Relaxed crystal structures

ZnSiBi2 (I-42d), relaxed in r2SCAN:
{"group": "I-42d", "cell": {"a": 6.29, "c": 12.378}, "sites": [["Zn", "4a", 0, 0, 0], ["Si", "4b", 0, 0, 0.5], ["Bi", "8d", 0.2516, 0.25, 0.125]]}
